Relaxed surfaces of Ca3B2O6 (Pnnm)

Miller indices refer to the conventional cell with roughly a = 6.2 Å, b = 4.8 Å, c = 9.2 Å. A slab's termination, or an adsorbate's site, needn't be the most stable one. Unless it was free, the lattice is the bulk crystal's, which may come from another functional.

A (101) slab (12 B, 18 Ca and 36 O atoms), relaxed in r2SCAN:
66
Lattice="4.8323 0 0 0 11.0606 0 0 0 28.7459" pbc="T T F"
O 1.732 0.346 7.711
O 3.7 4.293 7.736
O 0.684 5.876 7.711
O 3.548 9.823 7.736
Ca 2.453 2.449 7.88
Ca 4.795 7.98 7.88
B 0.147 4.652 8.027
B 2.269 10.182 8.027
O 0.939 3.774 8.801
O 1.477 9.304 8.801
Ca 4.823 0.025 9.197
Ca 2.426 5.555 9.197
O 3.325 1.771 9.809
O 3.924 7.302 9.809
B 2.606 0.878 10.61
B 4.642 6.409 10.61
O 1.269 1.062 10.868
Ca 0.033 3.145 10.889
O 1.147 6.592 10.868
Ca 2.384 8.675 10.889
O 3.961 5.273 11.026
O 3.287 10.804 11.026
O 1.559 3.62 12.617
O 0.857 9.15 12.617
Ca 0.001 0.245 12.766
O 3.577 2.304 12.772
Ca 2.415 5.775 12.766
O 3.672 7.834 12.772
B 2.244 2.491 13.062
B 0.172 8.022 13.062
O 1.553 1.633 13.912
O 0.863 7.163 13.912
Ca 0 3.37 14.373
Ca 2.416 8.9 14.373
O 3.279 5.106 14.834
O 3.97 10.637 14.834
B 2.588 4.248 15.683
B 4.66 9.778 15.683
Ca 2.417 0.964 15.98
O 1.256 4.436 15.974
Ca 4.831 6.494 15.98
O 1.16 9.966 15.974
O 3.273 3.119 16.129
O 3.975 8.65 16.129
O 0.871 1.466 17.72
O 1.545 6.996 17.72
O 3.685 0.147 17.878
Ca 4.8 3.595 17.857
O 3.563 5.677 17.878
Ca 2.449 9.125 17.857
B 0.19 0.331 18.136
B 2.226 5.861 18.136
O 1.508 4.968 18.937
O 0.909 10.498 18.937
Ca 2.407 1.184 19.549
Ca 0.009 6.715 19.549
O 3.893 2.966 19.945
O 3.355 8.496 19.945
B 4.685 2.087 20.719
B 2.563 7.618 20.719
Ca 2.379 4.29 20.865
Ca 0.037 9.82 20.865
O 4.149 0.863 21.035
O 1.132 2.447 21.01
O 3.1 6.393 21.035
O 1.284 7.977 21.01

A (103) slab (16 B, 24 Ca and 48 O atoms), relaxed in r2SCAN with the first 36 atoms held:
88
Lattice="4.8323 0 0 0 20.506 0 0 0 25.4246" pbc="T T F"
B 2.236 8.186 10.627
B 0.18 18.439 10.627
O 3.965 1.078 10.882
O 3.283 11.331 10.882
Ca 2.416 2.852 11.167
Ca 0 13.105 11.167
Ca 0 9.601 11.339
Ca 2.416 19.854 11.339
Ca 0 6.097 11.511
Ca 2.416 16.35 11.511
O 1.549 7.871 11.796
O 0.867 18.124 11.796
B 4.652 0.763 12.052
B 2.596 11.016 12.052
O 1.154 1.069 12.206
O 1.263 11.322 12.206
O 0.867 4.137 12.423
O 1.549 14.39 12.423
O 3.965 0.011 13.002
O 3.283 10.264 13.002
O 3.679 3.079 13.218
O 3.57 13.332 13.218
B 0.18 3.386 13.373
B 2.236 13.639 13.373
O 3.965 6.531 13.628
O 3.283 16.784 13.628
Ca 2.416 8.305 13.913
Ca 0 18.558 13.913
Ca 2.416 4.8 14.085
Ca 0 15.053 14.085
Ca 2.416 1.296 14.257
Ca 0 11.549 14.257
O 0.867 3.07 14.542
O 1.549 13.323 14.542
B 4.652 6.215 14.798
B 2.596 16.468 14.798
O 3.692 2.356 7.909
O 3.556 12.609 7.909
O 3.37 6.033 8.169
O 3.879 16.286 8.169
O 2.512 0.318 8.312
O 4.737 10.571 8.312
B 2.581 1.713 8.353
B 4.668 11.966 8.353
Ca 4.8 4.156 8.535
Ca 4.779 7.761 8.546
Ca 2.448 14.409 8.535
Ca 2.469 18.014 8.546
Ca 0.125 0.652 8.798
Ca 2.291 10.905 8.798
O 1.552 2.427 8.995
O 0.864 12.68 8.995
B 2.624 5.631 9.258
B 4.625 15.884 9.258
O 1.27 5.927 9.383
O 1.146 16.18 9.383
O 1.586 8.879 9.651
O 0.83 19.132 9.651
O 3.271 4.833 10.219
O 3.978 15.086 10.219
O 3.588 7.898 10.511
O 3.66 18.151 10.511
O 1.172 6.503 14.914
O 1.244 16.756 14.914
O 0.855 9.568 15.206
O 1.561 19.821 15.206
O 4.002 5.522 15.774
O 3.246 15.775 15.774
O 3.686 8.475 16.042
O 3.563 18.728 16.042
B 0.207 8.77 16.166
B 2.209 19.023 16.166
O 3.28 1.721 16.43
O 3.968 11.974 16.43
Ca 4.708 3.496 16.626
Ca 2.541 13.749 16.626
Ca 2.363 6.64 16.879
Ca 2.384 10.245 16.89
Ca 0.053 16.893 16.879
Ca 0.032 20.498 16.89
B 2.252 2.436 17.071
O 2.32 3.83 17.112
B 0.164 12.689 17.071
O 0.096 14.083 17.112
O 0.954 8.369 17.256
O 1.463 18.622 17.256
O 1.14 1.793 17.516
O 1.276 12.046 17.516

A (011) slab (12 B, 18 Ca and 36 O atoms), relaxed in r2SCAN:
66
Lattice="6.1049 0 0 0 10.4124 0 0 0 27.5425" pbc="T T F"
O 1.558 4.807 7.664
O 1.494 10.013 7.664
B 2.207 0.654 8.146
B 0.845 5.86 8.146
O 3.574 0.521 8.437
O 5.583 5.727 8.437
O 1.485 1.695 8.737
O 1.568 6.902 8.737
Ca 0.242 3.492 8.879
Ca 2.81 8.699 8.879
Ca 3.288 5.175 9.108
Ca 5.869 10.382 9.108
O 4.422 3.393 10.214
O 4.735 8.599 10.214
Ca 3.028 1.503 10.485
Ca 0.025 6.709 10.485
O 1.307 4.649 10.612
O 1.745 9.855 10.612
O 4.827 0.291 11.313
O 4.331 5.497 11.313
B 4.591 4.137 11.386
B 4.566 9.343 11.386
B 1.53 4.05 11.816
B 1.522 9.256 11.816
O 1.697 2.668 11.914
O 1.355 7.874 11.914
O 4.926 3.525 12.576
O 4.231 8.731 12.576
Ca 6.091 1.434 12.921
Ca 3.066 6.64 12.921
O 1.705 4.772 12.996
O 1.347 9.979 12.996
Ca 3.052 2.964 13.771
Ca 0 8.17 13.771
O 4.399 1.155 14.547
O 4.758 6.361 14.547
Ca 0.014 4.493 14.621
Ca 3.039 9.7 14.621
O 1.179 2.402 14.966
O 1.874 7.609 14.966
O 4.408 3.259 15.629
O 4.75 8.466 15.629
B 4.574 1.878 15.727
B 4.583 7.084 15.727
O 1.774 0.43 16.229
B 1.514 1.791 16.157
O 1.278 5.636 16.229
B 1.539 6.997 16.157
O 4.798 1.278 16.93
O 4.36 6.484 16.93
Ca 3.077 4.424 17.057
Ca 6.08 9.63 17.057
O 1.683 2.535 17.329
O 1.37 7.741 17.329
Ca 2.817 0.752 18.435
Ca 0.236 5.958 18.435
Ca 5.863 2.435 18.663
Ca 3.295 7.641 18.663
O 4.62 4.232 18.805
O 4.537 9.438 18.805
O 0.522 0.2 19.106
O 2.531 5.407 19.106
B 5.26 0.067 19.396
B 3.898 5.274 19.396
O 4.547 1.12 19.879
O 4.611 6.326 19.879

A (211) slab (20 B, 30 Ca and 60 O atoms), relaxed in r2SCAN:
110
Lattice="10.4124 0 0 -4.4852 10.5146 0 0 0 26.8003" pbc="T T F"
O 1.994 8.423 7.699
O 4.057 3.454 7.751
O 6.292 8.508 7.852
Ca 9.19 1.188 8.153
O -0.438 3.309 8.172
Ca -2.576 6.847 8.31
B -3.233 9.478 8.278
O 7.806 4.393 8.377
Ca 5.138 1.744 8.48
B -1.234 4.39 8.474
B 3.81 4.519 8.544
Ca 1.263 6.554 8.476
O -1.937 9.095 8.518
B 2.192 9.518 8.47
O 0.805 0.272 8.598
O 3.487 9.988 8.623
Ca 1.67 2.598 8.907
O 2.467 4.727 8.933
O -0.669 5.621 8.898
Ca 4.402 7.877 8.868
O 4.739 5.361 9.163
O 1.203 10.201 9.192
O 3.449 1.594 10.048
O 2.563 7.291 10.219
O 8.765 1.499 10.373
Ca 6.664 4.524 10.365
Ca -0.797 9.76 10.364
O 5.565 2.501 10.597
O 7.504 6.751 10.57
B -0.918 2.592 10.806
Ca 0.168 0.021 10.902
O 0.456 2.402 10.904
B 4.199 2.404 10.891
O 5.585 8.197 10.869
Ca 3.206 5.32 11.05
B 6.944 7.933 11.011
B 1.834 8.056 11.072
O -1.547 3.737 11.232
O 0.455 7.912 11.159
Ca 6.816 0.618 11.314
Ca -0.749 5.927 11.384
O -2.683 8.956 11.538
O 3.618 3.206 11.844
O 2.478 8.917 11.943
O 4.659 0.254 12.455
O 1.26 5.203 12.455
O 6.371 4.902 12.768
Ca 1.444 2.887 12.891
Ca 4.405 8.147 12.951
O 5.405 10.351 13.096
O 3.326 6.076 13.246
B 7.087 5.99 13.271
B 3.99 0.99 13.406
O 7.877 1.141 13.37
Ca 8.17 3.485 13.4
O -1.95 5.829 13.43
B 1.937 5.98 13.395
Ca 0.721 8.742 13.4
B 9.253 0.98 13.53
O 2.601 0.894 13.554
O 6.449 7.134 13.704
Ca -2.963 9.338 13.849
Ca 4.483 4.083 13.909
O -0.444 2.068 14.032
O 4.667 1.767 14.346
O 1.268 6.716 14.345
O -1.036 8.568 14.858
O 2.309 3.764 14.956
O 4.125 8.528 15.263
Ca 6.677 1.043 15.416
Ca -0.888 6.352 15.486
O 7.475 3.233 15.569
O 0.987 9.573 15.641
B -0.392 9.428 15.728
Ca 2.721 1.65 15.75
B 4.91 9.552 15.789
B 1.728 4.566 15.909
O 5.471 4.568 15.897
Ca 5.76 6.949 15.898
O 6.27 9.287 15.931
B 6.846 4.378 15.994
O 8.836 0.219 16.23
O 0.362 4.469 16.203
Ca -0.737 2.446 16.435
O 7.574 5.471 16.427
Ca 2.239 7.725 16.436
O -1.121 10.194 16.582
O 2.479 5.376 16.752
O 1.188 1.609 17.637
O 0.239 7.283 17.608
O 6.596 1.349 17.902
O 3.46 2.243 17.868
Ca 4.257 4.372 17.893
Ca -2.959 9.608 17.933
O 5.122 6.698 18.203
O -2.045 7.496 18.177
Ca 4.665 0.416 18.324
B 2.117 2.451 18.257
B 7.161 2.58 18.326
Ca 0.79 5.226 18.32
B -0.75 7.967 18.33
O 3.379 8.39 18.283
O 8.534 2.577 18.423
Ca 8.503 0.123 18.49
B 4.675 8.006 18.522
O 6.365 3.661 18.628
Ca 7.15 5.782 18.648
O 5.562 8.977 18.948
O 1.87 3.516 19.049
O -0.551 9.062 19.101
